Relaxed structures from a DFT study of these cases:
- the added Al atom (originally bonded to 5 F) carrying 2 hfac (the surface has 2 F fewer) on α-AlF3(01-12) with one added AlF3 unit
- the added Al atom (originally bonded to 5 F) carrying 3 hfac (the surface has 3 F fewer) on α-AlF3(01-12) with one added AlF3 unit
- the etch reaction AlF3(s) + 3 Hhfac(g) → Al(hfac)3(g) + 3 HF(g) of bulk AlF3 (R-3c)
- the reaction Al* + 3 F* + 3 Hhfac(g) → Al(hfac)3(g) + 3 HF(g) at the added Al atom (originally bonded to 5 F) on α-AlF3(01-12) with one added AlF3 unit
- the reaction Al* + 3 F* → AlF3(g) at the added Al atom (originally bonded to 5 F) on α-AlF3(01-12) with one added AlF3 unit
- the reaction Al(hfac)3* → Al(hfac)3(g) at the added Al atom (originally bonded to 5 F) on α-AlF3(01-12) with one added AlF3 unit
- the reaction Al(hfac)2* + F* + Hhfac(g) → Al(hfac)3* + HF(g) at the added Al atom (originally bonded to 5 F) on α-AlF3(01-12) with one added AlF3 unit

They can include metastable forms and reference structures, such as a clean host or a free molecule. Learned potentials proposed many of the starting structures, and made any amorphous part.

A slab (Al49C15F162H3O6), relaxed in r2SCAN+rVV10 with the first 56 atoms held:
235
Lattice="13.872 0 0 0.5614 13.8607 0 0 0 32.5" pbc="T T F"
F 6.68 0.451 6
F 13.616 0.451 6.001
F 3.353 3.916 6
F 10.285 3.914 6.001
F 6.958 7.379 6.001
F 13.898 7.383 6
F 3.633 10.847 6
F 10.57 10.849 6.001
F 1.965 0.369 7.363
F 8.901 0.369 7.363
F 3.991 1.794 7.396
F 10.927 1.794 7.397
F 5.574 3.834 7.363
F 12.509 3.834 7.362
F 0.663 5.26 7.395
F 7.6 5.259 7.396
F 2.246 7.3 7.363
F 9.181 7.299 7.362
F 4.272 8.725 7.396
F 11.207 8.725 7.395
F 5.854 10.765 7.363
F 12.791 10.765 7.363
F 0.944 12.19 7.396
F 7.88 12.19 7.396
Al 0.153 0.141 7.579
Al 7.089 0.141 7.579
Al 3.762 3.606 7.579
Al 10.697 3.606 7.58
Al 0.434 7.072 7.579
Al 7.37 7.071 7.579
Al 4.042 10.536 7.579
Al 10.978 10.537 7.579
Al 3.605 0.18 7.966
Al 10.541 0.18 7.967
Al 0.277 3.646 7.966
Al 7.214 3.645 7.967
Al 3.886 7.111 7.966
Al 10.822 7.111 7.965
Al 0.559 10.576 7.966
Al 7.494 10.576 7.966
F 6.93 1.913 8.076
F 13.866 1.913 8.076
F 2.002 3.298 8.083
F 8.938 3.297 8.086
F 3.603 5.378 8.076
F 10.539 5.378 8.075
F 5.611 6.763 8.085
F 12.546 6.763 8.082
F 7.211 8.843 8.075
F 14.147 8.843 8.077
F 2.283 10.227 8.084
F 9.219 10.228 8.083
F 3.883 12.308 8.076
F 10.819 12.308 8.077
F 5.891 13.693 8.084
F 12.827 13.693 8.084
F 4.155 3.339 9.413
F 11.066 3.352 9.446
F 0.804 6.801 9.431
F 7.748 6.806 9.426
F 4.41 10.278 9.446
F 11.351 10.26 9.412
F 8.034 13.736 9.415
F 1.076 13.749 9.451
F 3.287 0.608 9.608
F 10.239 0.612 9.615
F 6.916 4.072 9.621
F 13.825 4.066 9.609
F 3.579 7.54 9.616
F 10.519 7.518 9.621
F 7.169 10.997 9.613
F 14.115 11.008 9.604
F 5.461 0.608 10.847
F 2.136 4.065 10.843
F 12.395 0.6 10.925
F 0.674 2.011 10.9
F 7.606 2.024 10.884
F 9.075 4.07 10.931
F 4.293 5.489 10.868
F 11.215 5.475 10.925
F 5.743 7.537 10.886
F 12.675 7.519 10.917
F 0.94 8.933 10.867
F 7.884 8.947 10.892
F 2.414 10.996 10.894
F 9.331 10.989 10.853
F 4.56 12.407 10.902
F 11.483 12.405 10.863
Al 7.207 0.281 11.127
Al 3.885 3.75 11.119
Al 7.491 7.209 11.142
Al 11.085 10.669 11.121
Al 0.275 0.273 11.207
Al 10.827 3.734 11.183
Al 0.561 7.198 11.161
Al 4.158 10.675 11.19
Al 3.745 0.283 11.327
Al 10.678 0.273 11.346
Al 0.423 3.737 11.323
Al 0.689 10.67 11.316
Al 7.622 10.68 11.347
Al 7.356 3.749 11.361
Al 4.03 7.217 11.352
Al 10.958 7.207 11.363
F 10.425 2.035 11.628
F 3.497 2.054 11.597
F 5.598 3.43 11.619
F 12.551 3.411 11.625
F 7.098 5.512 11.622
F 14.047 5.492 11.609
F 2.285 6.871 11.608
F 9.203 6.885 11.616
F 3.769 8.969 11.631
F 10.7 8.97 11.607
F 5.88 10.345 11.621
F 12.802 10.342 11.578
F 7.377 12.445 11.608
F 14.309 12.422 11.614
F 2.567 13.806 11.608
F 9.48 13.814 11.594
F 3.565 4.256 12.847
F 10.728 11.12 12.847
F 6.905 0.749 12.864
F 13.886 0.719 12.948
F 10.566 4.179 12.942
F 14.158 7.617 12.91
F 7.195 7.665 12.889
F 4.191 0.009 13.021
F 0.852 3.483 13.039
F 1.109 10.346 13.001
F 3.889 11.1 12.959
F 7.732 3.481 13.089
F 4.438 6.958 13.079
F 11.309 6.957 13.095
F 7.996 10.419 13.074
F 11.593 13.817 13.056
F 4.329 2.191 14.245
F 12.904 11.05 14.185
F 2.166 0.734 14.285
F 1.227 12.508 14.262
F 9.053 0.634 14.409
F 11.211 2.11 14.36
F 0.984 5.58 14.414
F 7.884 5.613 14.448
F 2.424 7.603 14.388
F 8.156 12.545 14.442
Al 7.314 0.422 14.509
Al 4.016 3.903 14.471
F 5.748 4.149 14.459
F 12.715 4.133 14.471
Al 7.585 7.35 14.539
F 9.329 7.574 14.508
F 4.529 9.098 14.516
F 11.486 9.072 14.478
Al 11.185 10.806 14.482
F 5.997 11.086 14.472
Al 10.958 3.836 14.618
Al 0.684 7.346 14.6
Al 0.441 0.379 14.679
Al 0.775 10.821 14.745
Al 4.246 10.853 14.683
Al 3.888 0.472 14.793
Al 0.596 3.842 14.818
Al 10.833 0.369 14.876
Al 7.513 3.861 14.929
Al 4.16 7.35 14.915
Al 11.103 7.311 14.935
Al 7.757 10.8 14.913
F 12.591 0.074 15.034
F 0.464 9.041 15.032
F 5.679 0.103 15.06
F 0.228 2.134 15.087
F 7.179 2.063 15.138
F 2.395 3.535 15.085
F 9.295 3.529 15.116
F 3.834 5.531 15.115
F 5.957 7.021 15.121
F 12.892 6.977 15.059
F 7.431 9 15.126
F 2.547 10.534 15.104
F 9.557 10.473 15.068
F 11.074 12.424 15.135
F 4.062 12.575 15.099
F 10.791 5.511 15.157
F 14.149 11.227 16.3
F 0.879 0.061 16.381
F 3.698 1.038 16.358
F 10.512 0.757 16.471
F 7.239 4.259 16.526
F 3.856 7.652 16.538
F 10.886 7.683 16.548
F 7.531 11.171 16.525
F 11.621 3.228 16.635
O 0.401 4.328 16.587
F 1.152 7.138 16.55
F 4.545 10.66 16.717
C 1.188 4.895 17.417
F 5.399 12.478 17.638
C 0.828 6.358 17.702
O 13.156 1.41 17.832
O 1.777 2.079 17.832
F 13.413 6.518 17.894
C 4.566 11.512 17.89
F 4.883 3.015 18.026
C 11.527 3.165 18.017
Al 0.895 0.406 18.146
C 2.264 4.37 18.085
C 2.541 2.983 18.19
C 3.139 12.014 18.189
O 3.029 13.273 18.247
F 10.331 2.715 18.326
H 2.344 10.027 18.322
F 11.639 4.419 18.447
F 13.866 9.324 18.382
F 12.412 10.931 18.45
C 2.14 11.086 18.387
C 12.665 2.281 18.584
H 2.903 5.048 18.632
C 0.831 11.549 18.576
O 14.335 12.751 18.591
F 1.512 6.913 18.676
F 5.033 10.718 18.831
C 3.897 2.656 18.862
C 13.595 10.534 18.892
F 4.021 1.383 19.177
C 13.034 2.539 19.907
O 0.891 0.911 19.951
F 4.031 3.386 19.986
F 13.519 10.4 20.232
C 0.179 1.801 20.498
H 12.525 3.301 20.476
C 0.569 2.082 21.954
F 1.797 2.623 21.98
F 13.6 2.934 22.549
F 0.595 0.951 22.659

A slab (Al49C15F162H3O6), relaxed in r2SCAN+rVV10 with the first 56 atoms held:
235
Lattice="13.872 0 0 0.5614 13.8607 0 0 0 32.5" pbc="T T F"
F 6.68 0.451 6
F 13.616 0.451 6.001
F 3.353 3.916 6
F 10.285 3.914 6.001
F 6.958 7.379 6.001
F 13.898 7.383 6
F 3.633 10.847 6
F 10.57 10.849 6.001
F 1.965 0.369 7.363
F 8.901 0.369 7.363
F 3.991 1.794 7.396
F 10.927 1.794 7.397
F 5.574 3.834 7.363
F 12.509 3.834 7.362
F 0.663 5.26 7.395
F 7.6 5.259 7.396
F 2.246 7.3 7.363
F 9.181 7.299 7.362
F 4.272 8.725 7.396
F 11.207 8.725 7.395
F 5.854 10.765 7.363
F 12.791 10.765 7.363
F 0.944 12.19 7.396
F 7.88 12.19 7.396
Al 0.153 0.141 7.579
Al 7.089 0.141 7.579
Al 3.762 3.606 7.579
Al 10.697 3.606 7.58
Al 0.434 7.072 7.579
Al 7.37 7.071 7.579
Al 4.042 10.536 7.579
Al 10.978 10.537 7.579
Al 3.605 0.18 7.966
Al 10.541 0.18 7.967
Al 0.277 3.646 7.966
Al 7.214 3.645 7.967
Al 3.886 7.111 7.966
Al 10.822 7.111 7.965
Al 0.559 10.576 7.966
Al 7.494 10.576 7.966
F 6.93 1.913 8.076
F 13.866 1.913 8.076
F 2.002 3.298 8.083
F 8.938 3.297 8.086
F 3.603 5.378 8.076
F 10.539 5.378 8.075
F 5.611 6.763 8.085
F 12.546 6.763 8.082
F 7.211 8.843 8.075
F 14.147 8.843 8.077
F 2.283 10.227 8.084
F 9.219 10.228 8.083
F 3.883 12.308 8.076
F 10.819 12.308 8.077
F 5.891 13.693 8.084
F 12.827 13.693 8.084
F 4.151 3.337 9.415
F 11.066 3.353 9.444
F 0.805 6.804 9.431
F 7.749 6.807 9.425
F 4.424 10.266 9.423
F 11.35 10.266 9.421
F 8.029 13.736 9.418
F 1.074 13.749 9.453
F 3.292 0.609 9.611
F 10.239 0.609 9.615
F 6.911 4.074 9.618
F 13.827 4.063 9.61
F 3.578 7.539 9.614
F 10.517 7.523 9.619
F 7.178 10.998 9.615
F 14.108 10.999 9.608
F 2.135 4.061 10.846
F 5.457 0.606 10.86
F 12.396 0.598 10.935
F 0.673 2.007 10.907
F 7.602 2.024 10.883
F 9.07 4.073 10.922
F 4.287 5.484 10.874
F 11.213 5.479 10.918
F 5.742 7.536 10.879
F 12.676 7.524 10.909
F 0.944 8.935 10.879
F 7.883 8.95 10.89
F 2.412 10.987 10.862
F 9.338 10.995 10.879
F 4.566 12.408 10.874
F 11.485 12.406 10.871
Al 7.204 0.281 11.131
Al 3.882 3.743 11.124
Al 7.491 7.21 11.141
Al 4.16 10.673 11.139
Al 11.093 10.671 11.137
Al 0.276 0.271 11.212
Al 10.823 3.738 11.182
Al 0.559 7.198 11.162
Al 3.745 0.279 11.34
Al 10.675 0.277 11.346
Al 0.42 3.736 11.325
Al 4.03 7.213 11.347
Al 0.693 10.669 11.324
Al 7.353 3.751 11.356
Al 10.959 7.211 11.359
Al 7.627 10.681 11.353
F 3.498 2.047 11.61
F 10.42 2.038 11.62
F 5.596 3.428 11.615
F 12.547 3.412 11.621
F 7.096 5.515 11.62
F 14.046 5.493 11.606
F 2.285 6.874 11.608
F 9.203 6.889 11.615
F 3.776 8.973 11.62
F 10.701 8.974 11.608
F 12.81 10.344 11.601
F 5.877 10.35 11.614
F 7.374 12.444 11.612
F 14.316 12.419 11.617
F 2.57 13.797 11.609
F 9.476 13.816 11.594
F 6.894 0.748 12.868
F 3.562 4.228 12.859
F 10.556 4.184 12.934
F 14.156 7.618 12.91
F 7.189 7.673 12.885
F 3.86 11.135 12.881
F 10.771 11.118 12.876
F 4.17 0.003 13.048
F 0.029 0.698 12.959
F 0.854 3.484 13.035
F 1.107 10.367 13.021
F 7.723 3.481 13.08
F 4.442 6.946 13.069
F 11.319 6.968 13.085
F 8.001 10.415 13.079
F 11.576 13.823 13.054
F 2.161 0.69 14.348
F 11.198 2.119 14.333
F 12.927 11.06 14.348
F 1.24 12.499 14.317
F 9.035 0.647 14.416
F 4.3 2.168 14.354
F 5.733 4.139 14.435
F 12.706 4.152 14.437
F 0.982 5.579 14.398
F 7.877 5.619 14.44
F 2.431 7.597 14.369
F 8.149 12.546 14.426
Al 7.298 0.423 14.515
Al 4 3.891 14.491
Al 7.587 7.356 14.534
F 9.328 7.589 14.484
F 4.56 9.092 14.462
F 11.485 9.082 14.474
Al 4.253 10.837 14.542
Al 11.192 10.819 14.528
F 5.996 11.06 14.452
Al 10.946 3.847 14.617
Al 0.689 7.338 14.598
Al 0.422 0.377 14.705
Al 0.577 3.85 14.813
Al 0.828 10.804 14.798
Al 3.875 0.423 14.865
Al 10.814 0.391 14.87
Al 7.495 3.865 14.916
Al 4.165 7.343 14.899
Al 11.102 7.323 14.923
Al 7.763 10.804 14.922
F 12.565 0.068 15.02
F 0.487 9.029 15.039
F 5.673 0.092 15.085
F 0.207 2.142 15.06
F 7.158 2.066 15.134
F 2.373 3.544 15.103
F 9.271 3.537 15.092
F 3.833 5.528 15.121
F 10.768 5.534 15.123
F 5.959 7.021 15.11
F 12.892 6.985 15.059
F 7.437 9.003 15.136
F 2.626 10.483 15.087
F 9.558 10.481 15.096
F 4.106 12.493 15.124
F 11.037 12.455 15.133
F 0.763 0.125 16.433
F 0.521 11.163 16.404
F 10.512 0.812 16.465
F 3.65 0.909 16.451
F 11.505 3.386 16.523
F 7.212 4.262 16.513
F 1.175 7.097 16.535
F 3.869 7.687 16.509
F 10.875 7.69 16.537
F 7.493 11.208 16.515
O 0.371 4.333 16.578
C 1.131 4.873 17.45
F 4.202 11.074 17.634
F 11.893 11.188 17.613
O 12.964 1.656 17.736
C 0.811 6.353 17.701
O 1.622 2.028 17.945
C 11.236 3.298 17.896
F 13.397 6.555 17.866
F 9.982 2.957 18.047
Al 0.533 0.482 18.182
F 4.74 2.948 18.241
C 2.148 4.316 18.182
C 2.391 2.921 18.307
F 11.413 4.527 18.367
O 13.705 12.985 18.404
C 12.251 2.317 18.521
F 12.994 9.586 18.574
O 2.49 13.199 18.566
F 1.491 6.916 18.671
C 12.676 10.881 18.656
C 13.922 11.781 18.706
H 2.776 4.977 18.762
C 3.79 11.279 18.909
C 2.424 11.975 18.877
C 3.717 2.554 19.015
C 1.276 11.225 19.068
F 3.818 1.267 19.268
H 1.348 10.174 19.291
F 3.739 10.088 19.511
F 4.703 12.026 19.517
F 11.955 11.063 19.773
C 12.321 2.331 19.915
O 0.377 0.955 19.997
F 3.802 3.229 20.179
C 13.349 1.648 20.55
H 11.63 2.927 20.491
C 13.507 1.753 22.071
F 0.778 2.391 22.359
F 13.558 0.535 22.615
F 12.5 2.426 22.639

A slab (Al49C15F162H3O6), relaxed in r2SCAN+rVV10 with the first 56 atoms held:
235
Lattice="13.872 0 0 0.5614 13.8607 0 0 0 32.5" pbc="T T F"
F 6.68 0.451 6
F 13.616 0.451 6.001
F 3.353 3.916 6
F 10.285 3.914 6.001
F 6.958 7.379 6.001
F 13.898 7.383 6
F 3.633 10.847 6
F 10.57 10.849 6.001
F 1.965 0.369 7.363
F 8.901 0.369 7.363
F 3.991 1.794 7.396
F 10.927 1.794 7.397
F 5.574 3.834 7.363
F 12.509 3.834 7.362
F 0.663 5.26 7.395
F 7.6 5.259 7.396
F 2.246 7.3 7.363
F 9.181 7.299 7.362
F 4.272 8.725 7.396
F 11.207 8.725 7.395
F 5.854 10.765 7.363
F 12.791 10.765 7.363
F 0.944 12.19 7.396
F 7.88 12.19 7.396
Al 0.153 0.141 7.579
Al 7.089 0.141 7.579
Al 3.762 3.606 7.579
Al 10.697 3.606 7.58
Al 0.434 7.072 7.579
Al 7.37 7.071 7.579
Al 4.042 10.536 7.579
Al 10.978 10.537 7.579
Al 3.605 0.18 7.966
Al 10.541 0.18 7.967
Al 0.277 3.646 7.966
Al 7.214 3.645 7.967
Al 3.886 7.111 7.966
Al 10.822 7.111 7.965
Al 0.559 10.576 7.966
Al 7.494 10.576 7.966
F 6.93 1.913 8.076
F 13.866 1.913 8.076
F 2.002 3.298 8.083
F 8.938 3.297 8.086
F 3.603 5.378 8.076
F 10.539 5.378 8.075
F 5.611 6.763 8.085
F 12.546 6.763 8.082
F 7.211 8.843 8.075
F 14.147 8.843 8.077
F 2.283 10.227 8.084
F 9.219 10.228 8.083
F 3.883 12.308 8.076
F 10.819 12.308 8.077
F 5.891 13.693 8.084
F 12.827 13.693 8.084
F 11.081 3.342 9.419
F 0.796 6.816 9.442
F 7.754 6.803 9.416
F 4.405 10.268 9.436
F 11.359 10.271 9.419
F 1.092 13.733 9.416
F 8.026 13.74 9.437
F 4.114 3.351 9.459
F 3.278 0.605 9.603
F 10.221 0.617 9.61
F 6.924 4.065 9.617
F 13.867 4.071 9.619
F 3.567 7.522 9.613
F 10.516 7.546 9.611
F 7.174 11 9.613
F 14.121 10.994 9.619
F 5.461 0.586 10.878
F 12.391 0.609 10.863
F 0.677 2.015 10.888
F 7.63 2.006 10.9
F 9.089 4.082 10.883
F 4.282 5.465 10.912
F 11.22 5.492 10.877
F 5.737 7.526 10.853
F 12.675 7.539 10.917
F 0.936 8.946 10.932
F 7.885 8.948 10.871
F 2.403 10.994 10.914
F 9.34 11 10.866
F 4.541 12.39 10.865
F 11.494 12.419 10.863
F 2.135 4.051 10.984
Al 0.269 0.279 11.125
Al 10.828 3.749 11.135
Al 7.482 7.206 11.129
Al 11.089 10.684 11.129
Al 7.21 0.276 11.174
Al 3.904 3.726 11.224
Al 0.555 7.199 11.179
Al 4.157 10.657 11.174
Al 3.74 0.261 11.306
Al 10.673 0.289 11.334
Al 4.026 7.195 11.342
Al 10.952 7.223 11.342
Al 7.627 10.674 11.346
Al 0.416 3.741 11.36
Al 7.373 3.742 11.354
Al 0.686 10.682 11.353
F 3.498 2.003 11.616
F 10.428 2.051 11.615
F 5.638 3.382 11.599
F 12.537 3.403 11.58
F 7.107 5.509 11.61
F 14.024 5.495 11.628
F 2.274 6.868 11.608
F 9.201 6.894 11.6
F 3.765 8.959 11.607
F 10.7 8.99 11.609
F 5.88 10.341 11.616
F 12.802 10.368 11.618
F 7.38 12.431 11.62
F 14.302 12.451 11.611
F 2.541 13.805 11.597
F 9.495 13.804 11.614
F 6.913 0.71 12.926
F 13.822 0.755 12.867
F 10.622 4.227 12.895
F 14.152 7.597 12.934
F 7.174 7.693 12.861
F 3.873 11.093 12.935
F 10.771 11.166 12.866
F 7.853 3.481 13.043
F 3.672 4.126 12.956
F 4.442 6.958 13.044
F 4.698 13.758 12.999
F 11.64 13.859 13.047
F 0.655 3.458 13.12
F 11.301 6.968 13.063
F 8.027 10.399 13.068
F 1.061 10.453 13.078
F 4.308 2.047 14.25
F 5.835 4.192 14.235
F 2.11 0.643 14.335
F 11.24 2.157 14.342
F 9.066 0.686 14.368
F 7.948 5.651 14.364
F 2.385 7.591 14.39
F 9.32 7.644 14.437
F 4.533 9.045 14.404
F 11.471 9.118 14.419
F 6.005 11.061 14.405
F 12.915 11.1 14.432
F 8.151 12.544 14.398
Al 0.361 0.416 14.5
F 0.897 5.551 14.55
Al 7.578 7.365 14.507
Al 11.172 10.851 14.512
F 1.225 12.554 14.473
Al 7.321 0.43 14.625
Al 10.933 3.887 14.558
Al 0.662 7.334 14.631
Al 4.272 10.779 14.629
Al 3.891 0.39 14.723
Al 4.136 3.822 14.713
F 12.686 4.059 14.836
Al 10.805 0.429 14.854
Al 0.637 3.792 14.948
Al 7.498 3.909 14.859
Al 4.152 7.294 14.864
Al 11.068 7.363 14.885
Al 0.803 10.799 14.892
Al 7.754 10.815 14.896
F 2.364 3.456 14.961
F 3.788 5.56 15.011
F 12.839 7.025 15.019
F 5.627 0.074 15.082
F 12.601 0.095 15.055
F 7.141 2.123 15.081
F 9.318 3.536 15.105
F 10.761 5.554 15.105
F 5.97 7.006 15.093
F 0.452 9.04 15.065
F 7.428 9.014 15.13
F 2.592 10.49 15.113
F 9.558 10.509 15.109
F 4.085 12.498 15.112
F 11.033 12.497 15.132
F 0.27 2.017 15.227
F 4.57 3.508 16.321
F 3.443 0.836 16.377
F 10.563 0.881 16.447
F 7.304 4.37 16.45
F 3.867 7.653 16.479
F 10.836 7.749 16.495
F 0.522 11.183 16.505
F 7.485 11.22 16.499
F 7.781 0.057 16.578
F 0.989 7.153 16.605
F 4.763 10.363 16.603
O 0.689 4.085 16.76
C 1.286 4.934 17.501
F 13.119 6.146 17.513
F 8.254 1.924 17.642
C 0.54 6.269 17.656
C 7.87 0.688 17.85
O 5.543 1.005 17.761
F 13.658 13.832 17.793
C 4.46 10.488 17.991
O 4.621 12.821 18.051
Al 3.707 0.827 18.166
O 3.111 2.595 18.229
C 2.484 4.883 18.163
C 3.822 11.857 18.208
F 3.668 9.491 18.3
C 3.375 3.799 18.361
F 8.784 0.014 18.506
O 1.895 0.426 18.475
C 6.485 0.642 18.507
F 5.199 5.333 18.469
C 2.475 11.921 18.523
H 2.813 5.819 18.594
F 5.613 10.364 18.602
H 1.877 11.031 18.606
C 1.879 13.176 18.617
F 0.811 6.94 18.753
C 14.245 13.301 18.874
F 5.618 3.29 19.049
C 4.698 4.246 19.033
F 13.67 12.132 19.146
C 6.405 0.307 19.857
F 13.47 0.263 19.909
O 4.087 0.787 19.995
F 4.401 4.542 20.323
H 7.286 0.008 20.4
C 5.191 0.456 20.516
C 5.103 0.221 22.027
F 4.805 13.083 22.273
F 4.654 1.319 22.639
F 6.846 13.755 22.56

A slab (Al49C15F162H3O6), relaxed in r2SCAN+rVV10 with the first 56 atoms held:
235
Lattice="13.872 0 0 0.5614 13.8607 0 0 0 32.5" pbc="T T F"
F 6.68 0.451 6
F 13.616 0.451 6.001
F 3.353 3.916 6
F 10.285 3.914 6.001
F 6.958 7.379 6.001
F 13.898 7.383 6
F 3.633 10.847 6
F 10.57 10.849 6.001
F 1.965 0.369 7.363
F 8.901 0.369 7.363
F 3.991 1.794 7.396
F 10.927 1.794 7.397
F 5.574 3.834 7.363
F 12.509 3.834 7.362
F 0.663 5.26 7.395
F 7.6 5.259 7.396
F 2.246 7.3 7.363
F 9.181 7.299 7.362
F 4.272 8.725 7.396
F 11.207 8.725 7.395
F 5.854 10.765 7.363
F 12.791 10.765 7.363
F 0.944 12.19 7.396
F 7.88 12.19 7.396
Al 0.153 0.141 7.579
Al 7.089 0.141 7.579
Al 3.762 3.606 7.579
Al 10.697 3.606 7.58
Al 0.434 7.072 7.579
Al 7.37 7.071 7.579
Al 4.042 10.536 7.579
Al 10.978 10.537 7.579
Al 3.605 0.18 7.966
Al 10.541 0.18 7.967
Al 0.277 3.646 7.966
Al 7.214 3.645 7.967
Al 3.886 7.111 7.966
Al 10.822 7.111 7.965
Al 0.559 10.576 7.966
Al 7.494 10.576 7.966
F 6.93 1.913 8.076
F 13.866 1.913 8.076
F 2.002 3.298 8.083
F 8.938 3.297 8.086
F 3.603 5.378 8.076
F 10.539 5.378 8.075
F 5.611 6.763 8.085
F 12.546 6.763 8.082
F 7.211 8.843 8.075
F 14.147 8.843 8.077
F 2.283 10.227 8.084
F 9.219 10.228 8.083
F 3.883 12.308 8.076
F 10.819 12.308 8.077
F 5.891 13.693 8.084
F 12.827 13.693 8.084
F 11.074 3.339 9.42
F 0.81 6.805 9.417
F 7.753 6.8 9.418
F 4.411 10.276 9.437
F 11.352 10.27 9.421
F 8.038 13.73 9.422
F 4.126 3.355 9.451
F 1.076 13.755 9.454
F 3.294 0.606 9.606
F 10.251 0.604 9.622
F 6.895 4.067 9.613
F 13.838 4.066 9.612
F 3.561 7.525 9.612
F 10.499 7.538 9.612
F 7.186 10.996 9.617
F 14.127 11.005 9.613
F 5.736 7.524 10.849
F 5.475 0.596 10.87
F 12.402 0.61 10.948
F 0.666 2.018 10.926
F 7.615 2.008 10.89
F 2.132 4.07 10.911
F 9.057 4.061 10.861
F 4.266 5.473 10.936
F 11.2 5.484 10.881
F 12.661 7.537 10.864
F 0.945 8.949 10.864
F 7.891 8.942 10.891
F 2.419 11.004 10.924
F 9.343 10.991 10.886
F 4.576 12.401 10.881
F 11.501 12.414 10.888
Al 7.221 0.268 11.14
Al 10.807 3.742 11.133
Al 0.545 7.215 11.129
Al 7.482 7.201 11.129
Al 11.099 10.675 11.135
Al 0.285 0.275 11.21
Al 3.877 3.731 11.204
Al 4.168 10.672 11.176
Al 3.752 0.271 11.316
Al 7.347 3.739 11.34
Al 0.409 3.755 11.339
Al 4.015 7.214 11.334
Al 10.953 7.214 11.345
Al 0.695 10.676 11.345
Al 10.69 0.282 11.367
Al 7.631 10.67 11.355
F 3.495 2.017 11.61
F 10.419 2.046 11.62
F 5.611 3.4 11.613
F 12.52 3.433 11.604
F 7.102 5.502 11.614
F 14.018 5.523 11.592
F 2.258 6.897 11.612
F 9.2 6.884 11.61
F 3.766 8.975 11.604
F 10.703 8.976 11.617
F 5.89 10.333 11.613
F 12.809 10.342 11.598
F 7.387 12.433 11.62
F 14.308 12.426 11.621
F 2.576 13.788 11.603
F 9.498 13.804 11.609
F 6.952 0.709 12.896
F 10.461 4.207 12.867
F 7.169 7.654 12.867
F 14.082 7.68 12.864
F 3.941 11.118 12.941
F 10.783 11.148 12.868
F 0.045 0.684 12.96
F 0.792 3.544 13.045
F 3.617 4.092 12.964
F 4.436 6.989 13.031
F 4.751 13.856 13.017
F 11.041 0.02 13.1
F 7.748 3.472 13.066
F 11.339 6.936 13.068
F 1.062 10.366 13.053
F 7.986 10.412 13.093
F 2.215 0.752 14.326
F 12.62 4.176 14.321
F 1.269 12.526 14.338
F 5.736 4.137 14.406
F 9.32 7.563 14.398
F 2.367 7.665 14.37
F 4.563 9.071 14.39
F 11.508 9.076 14.405
F 12.939 11.066 14.363
F 9.071 0.627 14.513
F 4.3 2.12 14.484
F 11.199 2.162 14.468
Al 10.896 3.894 14.508
F 7.881 5.596 14.472
F 0.924 5.657 14.475
Al 7.573 7.329 14.51
Al 0.634 7.393 14.513
Al 11.212 10.815 14.507
F 8.159 12.513 14.507
Al 7.341 0.389 14.554
Al 4.267 10.796 14.649
F 6.02 11.058 14.588
Al 0.457 0.402 14.696
Al 3.973 3.888 14.72
Al 3.89 0.404 14.779
Al 0.498 3.885 14.841
Al 4.138 7.349 14.839
Al 10.863 0.388 14.949
Al 7.465 3.85 14.876
F 3.725 5.622 14.939
Al 11.086 7.336 14.899
Al 7.798 10.746 14.949
Al 0.818 10.835 14.863
F 5.651 0.069 15.01
F 0.154 2.127 15.005
F 2.587 10.483 15.037
F 12.624 0.059 15.1
F 7.151 2.046 15.117
F 2.259 3.55 15.074
F 9.266 3.555 15.101
F 10.76 5.532 15.141
F 5.946 6.995 15.078
F 12.88 7.038 15.102
F 0.479 9.025 15.141
F 7.444 8.959 15.13
F 9.594 10.439 15.054
F 4.079 12.528 15.082
F 11.067 12.442 15.162
F 1.095 0.253 16.376
F 13.969 4.211 16.444
F 10.602 0.801 16.549
F 7.177 4.177 16.51
F 3.87 7.692 16.453
F 10.778 7.753 16.483
F 0.508 11.251 16.451
O 4.288 3.835 16.567
F 7.676 11.033 16.585
O 3.794 0.781 16.695
F 4.499 10.352 16.7
F 7.596 13.797 17.114
F 5.815 12.542 17.326
C 4.925 1.02 17.363
C 4.979 3.507 17.527
F 2.583 9.651 17.58
O 3.033 12.408 17.639
C 6.371 13.671 17.717
C 5.435 2.187 17.812
Al 2.067 0.35 17.877
C 3.727 10.195 17.895
F 5.297 5.807 18.019
O 1.905 2.189 18.066
F 2.018 4.871 18.122
H 6.308 2.123 18.448
C 0.896 2.798 18.535
C 3.533 11.603 18.466
C 5.326 4.605 18.563
F 4.434 9.4 18.662
O 0.523 0.001 18.821
F 12.372 13.036 18.813
C 13.554 2.215 18.897
C 1.149 4.263 18.922
C 13.464 0.838 19.031
F 13.905 4.981 18.996
F 6.626 13.598 19.025
F 6.515 4.393 19.129
H 12.724 2.841 19.182
O 3.122 0.354 19.426
F 4.398 4.541 19.534
C 12.181 0.199 19.575
F 11.174 1.072 19.647
C 3.938 11.887 19.765
C 3.994 13.221 20.148
F 1.691 4.229 20.163
H 4.312 11.112 20.413
F 12.978 13.595 20.817
F 4.854 0.713 21.458
C 4.502 13.606 21.542
F 5.041 12.565 22.183
F 2.911 0.2 22.268
